Relaxed structures from a DFT study of Ga(acac)3 adsorbed on bare Cu(111)

They can include metastable forms and reference structures, such as a clean host or a free molecule. Learned potentials proposed many of the starting structures, and made any amorphous part.

A slab (C15Cu108GaH21O6), relaxed in vdW-DF2 with the first 54 atoms held:
151
Lattice="13.7917 0 0 -6.8958 11.9439 0 0 0 31.629" pbc="T T F"
Cu 3.065 0 5.271
Cu 7.662 0 5.271
Cu 12.259 0 5.271
Cu 0.766 1.327 5.271
Cu 5.363 1.327 5.271
Cu 9.961 1.327 5.271
Cu -1.533 2.655 5.271
Cu 3.065 2.655 5.271
Cu 7.662 2.655 5.271
Cu 0.767 3.981 5.271
Cu 5.363 3.981 5.271
Cu 9.961 3.981 5.271
Cu -1.533 5.308 5.271
Cu 3.065 5.308 5.271
Cu 7.662 5.308 5.271
Cu -3.831 6.636 5.271
Cu 0.766 6.636 5.271
Cu 5.363 6.636 5.271
Cu -1.533 7.963 5.271
Cu 3.065 7.963 5.271
Cu 7.662 7.963 5.271
Cu -3.831 9.289 5.271
Cu 0.767 9.289 5.271
Cu 5.363 9.289 5.271
Cu -6.13 10.617 5.271
Cu -1.533 10.617 5.271
Cu 3.065 10.617 5.271
Cu 1.533 0 7.439
Cu 6.13 0 7.439
Cu 10.726 0 7.439
Cu -0.766 1.327 7.439
Cu 3.831 1.327 7.439
Cu 8.428 1.327 7.439
Cu 1.533 2.655 7.439
Cu 6.13 2.655 7.439
Cu 10.726 2.655 7.439
Cu -0.766 3.981 7.439
Cu 3.831 3.981 7.439
Cu 8.428 3.981 7.439
Cu -3.065 5.308 7.439
Cu 1.533 5.308 7.439
Cu 6.13 5.308 7.439
Cu -0.767 6.636 7.439
Cu 3.831 6.636 7.439
Cu 8.428 6.636 7.439
Cu -3.065 7.963 7.439
Cu 1.533 7.963 7.439
Cu 6.13 7.963 7.439
Cu -5.363 9.289 7.439
Cu -0.767 9.289 7.439
Cu 3.831 9.289 7.439
Cu -3.065 10.617 7.439
Cu 1.533 10.617 7.439
Cu 6.13 10.617 7.439
Cu 2.278 1.302 9.597
Cu 6.881 1.3 9.591
Cu 11.473 1.298 9.592
Cu -0.018 2.627 9.601
Cu 4.58 2.626 9.592
Cu 9.176 2.624 9.592
Cu 11.471 3.947 9.586
Cu 2.281 3.953 9.597
Cu 6.879 3.951 9.593
Cu -0.018 5.273 9.589
Cu 4.583 5.276 9.591
Cu 9.177 5.278 9.591
Cu -2.317 6.607 9.584
Cu 2.289 6.605 9.583
Cu 6.878 6.601 9.588
Cu -0.017 7.938 9.58
Cu 4.582 7.931 9.587
Cu 9.177 7.933 9.584
Cu -2.312 9.266 9.58
Cu 2.284 9.262 9.589
Cu 6.877 9.256 9.579
Cu -4.61 10.591 9.582
Cu -0.015 10.592 9.588
Cu 4.58 10.589 9.591
Cu -2.311 11.919 9.587
Cu 2.282 11.915 9.592
Cu 6.876 11.923 9.589
Cu -1.57 5.26 11.729
Cu 0.747 6.596 11.705
Cu -1.563 7.922 11.732
Cu 3.042 7.921 11.746
Cu 7.637 7.914 11.738
Cu -3.85 9.244 11.731
Cu 5.336 9.244 11.744
Cu 0.741 9.251 11.742
Cu 7.632 10.569 11.7
Cu -3.845 11.906 11.739
Cu 0.737 1.285 11.768
Cu 5.343 1.285 11.754
Cu 9.932 1.285 11.76
Cu 3.045 2.613 11.756
Cu 7.637 2.611 11.76
Cu 12.227 2.609 11.753
Cu 0.744 3.934 11.769
Cu 5.341 3.937 11.759
Cu 9.929 3.937 11.754
Cu 3.045 5.266 11.754
Cu 7.637 5.263 11.757
Cu 5.34 6.591 11.753
Cu 9.933 6.593 11.752
Cu -1.555 10.573 11.752
Cu 3.038 10.574 11.754
Cu 0.74 11.902 11.757
Cu 5.332 11.901 11.754
H 0.682 6.553 14.301
H 7.607 10.433 14.302
H -0.969 7.02 14.805
H -4.532 9.97 14.804
O 0.814 0.91 15.111
O 0.572 4.13 15.099
C -0.098 6.411 15.052
C -5.404 10.577 15.052
C 1.821 0.102 15.203
H 9.971 2.113 15.203
H 5.184 2.984 15.211
C -0.431 4.943 15.203
H -2.529 5.297 15.395
H -2.973 11.703 15.372
C 3.144 0.504 15.46
C -1.753 4.548 15.475
H 5.643 1.34 15.704
C 3.521 1.806 15.848
H 9.536 3.737 15.773
C 4.988 2.182 15.929
C 11.656 3.246 15.861
C 10.187 2.881 15.953
H 0.312 6.753 16.01
H -5.812 10.234 16.01
O -1.314 2.297 16.158
O 2.697 2.75 16.159
Ga 0.7 2.523 16.31
H 9.971 2.449 16.932
H 5.216 2.574 16.923
O 0.776 1.113 17.796
O 0.578 3.934 17.789
C 0.42 1.259 19.024
C 0.25 3.744 19.019
H -0.82 5.573 19.334
H 6.489 11.256 19.354
C 0.136 2.489 19.645
C -0.011 5.014 19.811
H 0.88 5.645 19.782
H -5.602 11.398 19.783
C -6.565 11.913 19.821
H -0.156 2.471 20.685
H -0.276 4.811 20.848
H 0.053 0.141 20.86

The free adsorbate (C15GaH21O6), relaxed in rev-vdW-DF2:
43
C15GaH21O6
Ga 0.082 0.158 -0.049
C -2.279 -2.512 -2.401
C -1.811 -1.219 -1.786
O -0.697 -1.292 -1.16
C -2.584 -0.057 -1.939
C -2.23 1.216 -1.461
C -3.122 2.394 -1.75
O -1.18 1.489 -0.783
H -2.377 -3.272 -1.611
H -3.234 -2.408 -2.928
H -1.513 -2.877 -3.101
H -3.512 -0.141 -2.501
H -2.537 3.174 -2.26
H -3.464 2.824 -0.796
H -3.99 2.128 -2.362
C 2.152 -3.072 1.825
C 1.062 -2.066 1.562
O 1.35 -1.177 0.687
C -0.151 -2.155 2.265
C -1.219 -1.25 2.149
C -2.444 -1.43 3.007
O -1.255 -0.24 1.364
H 1.884 -3.789 2.609
H 3.072 -2.542 2.11
H 2.37 -3.614 0.892
H -0.258 -2.969 2.979
H -3.326 -1.532 2.358
H -2.596 -0.524 3.613
H -2.373 -2.302 3.667
C 3.277 1.334 -2.614
C 2.384 1.312 -1.402
O 1.38 0.522 -1.489
C 2.689 2.123 -0.298
C 1.921 2.214 0.874
C 2.345 3.151 1.974
O 0.847 1.559 1.111
H 3.672 0.322 -2.786
H 2.679 1.599 -3.498
H 4.111 2.038 -2.512
H 3.58 2.745 -0.363
H 1.53 3.861 2.176
H 2.503 2.574 2.897
H 3.259 3.703 1.729

The free adsorbate (C15GaH21O6), relaxed in vdW-DF2:
43
C15GaH21O6
Ga 0.079 0.124 -0.04
C -2.317 -2.505 -2.501
C -1.838 -1.218 -1.852
O -0.737 -1.325 -1.194
C -2.589 -0.037 -2.007
C -2.245 1.228 -1.492
C -3.133 2.425 -1.785
O -1.209 1.489 -0.773
H -2.462 -3.264 -1.728
H -3.246 -2.372 -3.054
H -1.543 -2.876 -3.176
H -3.496 -0.101 -2.591
H -2.539 3.204 -2.269
H -3.498 2.837 -0.841
H -3.98 2.169 -2.419
C 2.165 -3.139 1.886
C 1.069 -2.124 1.612
O 1.351 -1.261 0.7
C -0.134 -2.182 2.343
C -1.212 -1.285 2.224
C -2.435 -1.455 3.109
O -1.271 -0.287 1.411
H 1.901 -3.832 2.684
H 3.084 -2.613 2.152
H 2.367 -3.701 0.971
H -0.228 -2.972 3.075
H -3.317 -1.59 2.48
H -2.588 -0.542 3.688
H -2.343 -2.302 3.787
C 3.291 1.371 -2.644
C 2.397 1.329 -1.418
O 1.411 0.504 -1.498
C 2.684 2.159 -0.317
C 1.935 2.234 0.873
C 2.359 3.194 1.97
O 0.879 1.545 1.139
H 3.711 0.377 -2.814
H 2.689 1.62 -3.521
H 4.1 2.092 -2.544
H 3.55 2.801 -0.396
H 1.54 3.887 2.176
H 2.544 2.631 2.888
H 3.252 3.758 1.706
